Relaxed surfaces of Y12Co4PbMn (Immm)

Miller indices refer to the conventional cell with roughly a = 9.5 Å, b = 9.6 Å, c = 10.0 Å. A slab's termination, or an adsorbate's site, needn't be the most stable one. Unless it was free, the lattice is the bulk crystal's, which may come from another functional.

A (100) slab (16 Co, 4 Mn, 4 Pb and 48 Y atoms), relaxed in r2SCAN:
72
Lattice="9.6252 0 0 0 10.0049 0 0 0 33.5759" pbc="T T F"
Y 4.813 3.168 7.889
Y 4.813 6.837 7.889
Y 2.923 0 8.003
Y 6.702 0 8.003
Co 4.813 1.139 9.548
Y 1.862 3.025 9.543
Y 7.763 3.025 9.543
Y 1.862 6.98 9.543
Y 7.763 6.98 9.543
Co 4.813 8.866 9.548
Pb 0 0 9.573
Co 3.711 5.002 9.745
Co 5.914 5.002 9.745
Mn 0 5.002 10.64
Y 4.813 3.067 11.498
Y 4.813 6.938 11.498
Y 2.966 0 11.582
Y 6.66 0 11.582
Y 0 1.984 12.453
Y 0 8.021 12.453
Y 1.991 5.002 12.55
Y 7.634 5.002 12.55
Co 1.114 0 14.306
Mn 4.813 0 14.302
Co 8.511 0 14.306
Y 2.841 2.151 14.426
Y 6.784 2.151 14.426
Co 0 3.917 14.391
Co 0 6.088 14.391
Y 2.841 7.853 14.426
Y 6.784 7.853 14.426
Pb 4.813 5.002 14.47
Y 0 1.85 16.249
Y 0 8.155 16.249
Y 1.751 5.002 16.39
Y 7.874 5.002 16.39
Y 3.061 0 17.19
Y 6.564 0 17.19
Y 4.813 3.153 17.331
Y 4.813 6.852 17.331
Pb 0 0 19.11
Co 4.813 1.085 19.189
Y 1.972 2.851 19.154
Y 7.654 2.851 19.154
Y 1.972 7.154 19.154
Y 7.654 7.154 19.154
Co 4.813 8.92 19.189
Mn 0 5.002 19.278
Co 3.699 5.002 19.274
Co 5.926 5.002 19.274
Y 2.821 0 21.029
Y 6.804 0 21.029
Y 4.813 3.018 21.127
Y 4.813 6.987 21.127
Y 1.847 5.002 21.997
Y 7.778 5.002 21.997
Y 0 1.936 22.082
Y 0 8.069 22.082
Mn 4.813 0 22.939
Co 1.101 0 23.834
Co 8.524 0 23.834
Y 2.951 1.977 24.037
Y 6.674 1.977 24.037
Co 0 3.864 24.032
Pb 4.813 5.002 24.007
Co 0 6.141 24.032
Y 2.951 8.028 24.037
Y 6.674 8.028 24.037
Y 1.891 5.002 25.576
Y 7.735 5.002 25.576
Y 0 1.834 25.69
Y 0 8.171 25.69

A (110) slab (16 Co, 4 Mn, 4 Pb and 48 Y atoms), relaxed in r2SCAN:
72
Lattice="10.0049 0 0 0 13.5415 0 0 0 28.8407" pbc="T T F"
Mn 0 4.054 7.906
Pb 5.002 2.909 7.958
Y 5.002 13.255 8.475
Y 0 7.071 8.592
Y 2.085 1.746 8.913
Y 7.92 1.746 8.913
Y 3.16 8.576 9.213
Y 6.845 8.576 9.213
Y 3.124 5.186 9.458
Y 6.881 5.186 9.458
Y 1.832 11.938 9.755
Y 8.173 11.938 9.755
Co 0 0.556 10.343
Co 5.002 7.046 10.603
Y 0 3.914 10.734
Co 3.892 13.372 10.948
Co 6.113 13.372 10.948
Co 1.114 6.636 11.002
Co 8.89 6.636 11.002
Y 5.002 10.812 11.116
Y 5.002 2.539 11.164
Y 0 9.304 11.259
Co 0 12.425 11.796
Co 5.002 5.353 12.22
Y 1.842 1.134 12.306
Y 8.162 1.134 12.306
Y 3.16 7.937 12.444
Y 6.845 7.937 12.444
Y 2.587 4.594 12.928
Y 7.418 4.594 12.928
Y 2.084 11.326 13.16
Y 7.921 11.326 13.16
Y 5.002 13.522 13.632
Y 0 6.905 13.777
Mn 5.002 3.423 14.096
Pb 0 3.141 14.398
Pb 5.002 10.044 14.446
Mn 0 9.763 14.746
Y 5.002 6.281 15.066
Y 0 13.206 15.212
Y 2.918 1.86 15.684
Y 7.087 1.86 15.684
Y 2.415 8.592 15.916
Y 7.59 8.592 15.916
Y 1.842 5.249 16.4
Y 8.163 5.249 16.4
Y 3.161 12.052 16.538
Y 6.844 12.052 16.538
Co 0 7.833 16.623
Co 5.002 0.761 17.048
Y 5.002 3.882 17.585
Y 0 2.373 17.729
Y 0 10.646 17.68
Co 3.888 6.549 17.842
Co 6.117 6.549 17.842
Co 1.111 13.355 17.896
Co 8.894 13.355 17.896
Y 5.002 9.272 18.11
Co 0 6.14 18.241
Co 5.002 12.63 18.501
Y 3.171 1.248 19.089
Y 6.834 1.248 19.089
Y 1.878 8 19.386
Y 8.127 8 19.386
Y 1.843 4.61 19.631
Y 8.162 4.61 19.631
Y 2.917 11.44 19.93
Y 7.088 11.44 19.93
Y 5.002 6.116 20.252
Y 0 13.473 20.37
Mn 5.002 9.133 20.938
Pb 0 10.277 20.886

A (011) slab (16 Co, 4 Mn, 4 Pb and 48 Y atoms), relaxed in r2SCAN with the first 28 atoms held:
72
Lattice="9.525 0 0 0 13.8832 0 0 0 28.6458" pbc="T T F"
Co 4.763 2.018 11.87
Co 0 8.96 11.87
Y 2.768 4.034 12.401
Y 6.757 4.034 12.401
Y 1.994 10.976 12.401
Y 7.531 10.976 12.401
Y 2.88 0.538 13.294
Y 6.645 0.538 13.294
Y 1.882 7.48 13.294
Y 7.643 7.48 13.294
Co 0 5.356 13.776
Co 4.763 12.298 13.776
Y 0 2.598 14.059
Y 4.763 9.54 14.059
Pb 4.763 6.136 14.586
Pb 0 13.078 14.586
Y 4.763 2.733 15.113
Y 0 9.674 15.113
Co 0 6.916 15.397
Co 4.763 13.858 15.397
Y 1.882 4.793 15.879
Y 7.643 4.793 15.879
Y 2.88 11.734 15.879
Y 6.645 11.734 15.879
Y 1.994 1.297 16.772
Y 7.531 1.297 16.772
Y 2.768 8.239 16.772
Y 6.757 8.239 16.772
Y 0 3.157 7.985
Pb 0 6.379 7.957
Y 4.763 10.099 7.985
Pb 4.763 13.321 7.957
Y 2.924 5.232 8.909
Y 6.601 5.232 8.909
Y 1.839 12.173 8.909
Y 7.686 12.173 8.909
Co 0 0.873 9.188
Co 4.763 7.815 9.188
Y 2.817 1.581 9.755
Y 6.708 1.581 9.755
Y 1.946 8.522 9.755
Y 7.579 8.522 9.755
Co 4.763 3.758 10.483
Co 0 10.7 10.483
Mn 0 2.62 10.908
Mn 4.763 9.562 10.908
Y 0 5.66 11.043
Y 4.763 12.601 11.043
Y 4.763 6.68 11.39
Y 0 13.622 11.39
Co 0 3.263 17.38
Co 4.763 10.205 17.38
Y 4.763 5.576 17.767
Y 0 12.518 17.767
Mn 4.763 2.678 18.218
Y 0 6.608 18.174
Mn 0 9.62 18.218
Y 4.763 13.55 18.174
Co 0 1.529 18.759
Co 4.763 8.471 18.759
Y 2.033 3.697 19.341
Y 7.492 3.697 19.341
Y 2.729 10.639 19.341
Y 6.796 10.639 19.341
Co 4.763 4.47 20.006
Co 0 11.412 20.006
Y 1.759 0.16 20.213
Y 7.766 0.16 20.213
Y 3.004 7.101 20.213
Y 6.521 7.101 20.213
Y 4.763 2.289 21.144
Y 0 9.231 21.144

A (010) slab (16 Co, 4 Mn, 4 Pb and 48 Y atoms), relaxed in r2SCAN:
72
Lattice="9.525 0 0 0 10.0049 0 0 0 33.6975" pbc="T T F"
Y 0 1.92 7.901
Y 0 8.085 7.901
Y 2.895 0 8.104
Y 6.63 0 8.104
Co 4.763 5.002 9.355
Y 2.948 3.191 9.509
Y 6.578 3.191 9.509
Pb 0 5.002 9.463
Y 2.948 6.814 9.509
Y 6.578 6.814 9.509
Co 4.763 1.083 9.846
Co 4.763 8.922 9.846
Mn 0 0 10.054
Y 2.604 0 11.484
Y 6.921 0 11.484
Y 0 2.483 11.576
Co 4.763 5.002 11.581
Y 0 7.522 11.576
Y 4.763 2.553 12.472
Y 4.763 7.452 12.472
Y 2.162 5.002 12.676
Y 7.363 5.002 12.676
Co 0 0 12.793
Mn 4.763 5.002 14.15
Co 0 3.915 14.328
Co 0 6.09 14.328
Y 1.873 1.876 14.496
Y 7.652 1.876 14.496
Y 1.873 8.129 14.496
Y 7.652 8.129 14.496
Pb 4.763 0 14.572
Co 0 0 15.198
Y 1.852 5.002 16.22
Y 7.673 5.002 16.22
Y 4.763 3.03 16.411
Y 4.763 6.975 16.411
Y 0 1.973 17.289
Y 0 8.032 17.289
Y 2.911 0 17.48
Y 6.614 0 17.48
Co 4.763 5.002 18.502
Pb 0 5.002 19.128
Y 2.89 3.127 19.204
Y 6.635 3.127 19.204
Y 2.89 6.878 19.204
Y 6.635 6.878 19.204
Co 4.763 1.087 19.372
Co 4.763 8.918 19.372
Mn 0 0 19.55
Co 4.763 5.002 20.907
Y 2.6 0 21.024
Y 6.925 0 21.024
Y 0 2.449 21.228
Y 0 7.556 21.228
Co 0 0 22.118
Y 4.763 2.52 22.124
Y 4.763 7.485 22.124
Y 2.159 5.002 22.217
Y 7.366 5.002 22.217
Mn 4.763 5.002 23.646
Co 0 3.919 23.855
Co 0 6.086 23.855
Pb 4.763 0 24.237
Y 1.815 1.812 24.191
Y 7.71 1.812 24.191
Y 1.815 8.193 24.191
Y 7.71 8.193 24.191
Co 0 0 24.345
Y 1.868 5.002 25.597
Y 7.657 5.002 25.597
Y 4.763 3.082 25.798
Y 4.763 6.923 25.798
